Relaxed structures: Bi2Sn3As6

In Bi2Sn3As6, every As atom was replaced by P or Sb. Each began in the structure of Bi2Sn3As6, and the atoms and the lattice relaxed within its symmetry.

Bi2Sn3As6 (R3m), relaxed in PBEsol (VASP):
{"group": "R3m", "cell": {"a": 4.111, "c": 55.557}, "sites": [["As", "3a", 0, 0, 0.0878], ["As", "3a", 0, 0, 0.2777], ["As", "3a", 0, 0, 0.3599], ["As", "3a", 0, 0, 0.5508], ["As", "3a", 0, 0, 0.6321], ["As", "3a", 0, 0, 0.8189], ["Bi", "3a", 0, 0, 0.1806], ["Bi", "3a", 0, 0, 0.4501], ["Sn", "3a", 0, 0, 0.7231], ["Sn", "3a", 0, 0, 0.9091], ["Sn", "3a", 0, 0, 0.9994]]}

Bi2Sn3P6 (R3m), unstable to distortion according to a learned potential, relaxed in PBEsol (VASP):
{"group": "R3m", "cell": {"a": 3.95, "c": 53.378}, "sites": [["Bi", "3a", 0, 0, 0.5503], ["Bi", "3a", 0, 0, 0.8183], ["P", "3a", 0, 0, 0.1806], ["P", "3a", 0, 0, 0.3694], ["P", "3a", 0, 0, 0.4472], ["P", "3a", 0, 0, 0.6417], ["P", "3a", 0, 0, 0.7203], ["P", "3a", 0, 0, 0.9133], ["Sn", "3a", 0, 0, 0.0026], ["Sn", "3a", 0, 0, 0.0887], ["Sn", "3a", 0, 0, 0.2781]]}

Bi2Sn3Sb6 (R3m), relaxed in PBEsol (VASP):
{"group": "R3m", "cell": {"a": 4.382, "c": 59.139}, "sites": [["Bi", "3a", 0, 0, 0.1803], ["Bi", "3a", 0, 0, 0.4503], ["Sb", "3a", 0, 0, 0.0881], ["Sb", "3a", 0, 0, 0.2747], ["Sb", "3a", 0, 0, 0.3614], ["Sb", "3a", 0, 0, 0.5492], ["Sb", "3a", 0, 0, 0.6347], ["Sb", "3a", 0, 0, 0.8185], ["Sn", "3a", 0, 0, 0.0004], ["Sn", "3a", 0, 0, 0.7237], ["Sn", "3a", 0, 0, 0.9081]]}

Bi2Sn3P6 (R3m), held on the lattice of Bi2Sn3As6, relaxed in r2SCAN (VASP):
{"group": "R3m", "cell": {"a": 4.131, "c": 56.835}, "sites": [["Bi", "3a", 0, 0, 0.1788], ["Bi", "3a", 0, 0, 0.4454], ["P", "3a", 0, 0, 0.0871], ["P", "3a", 0, 0, 0.2828], ["P", "3a", 0, 0, 0.3588], ["P", "3a", 0, 0, 0.5565], ["P", "3a", 0, 0, 0.6321], ["P", "3a", 0, 0, 0.8208], ["Sn", "3a", 0, 0, 0.7183], ["Sn", "3a", 0, 0, 0.911], ["Sn", "3a", 0, 0, 0.9978]]}

Bi2Sn3P6 (R3m), held on the lattice of Bi2Sn3As6, relaxed in PBEsol (VASP):
{"group": "R3m", "cell": {"a": 4.111, "c": 55.557}, "sites": [["Bi", "3a", 0, 0, 0.1795], ["Bi", "3a", 0, 0, 0.4474], ["P", "3a", 0, 0, 0.0877], ["P", "3a", 0, 0, 0.2817], ["P", "3a", 0, 0, 0.3591], ["P", "3a", 0, 0, 0.5543], ["P", "3a", 0, 0, 0.6312], ["P", "3a", 0, 0, 0.8202], ["Sn", "3a", 0, 0, 0.72], ["Sn", "3a", 0, 0, 0.9102], ["Sn", "3a", 0, 0, 0.9982]]}
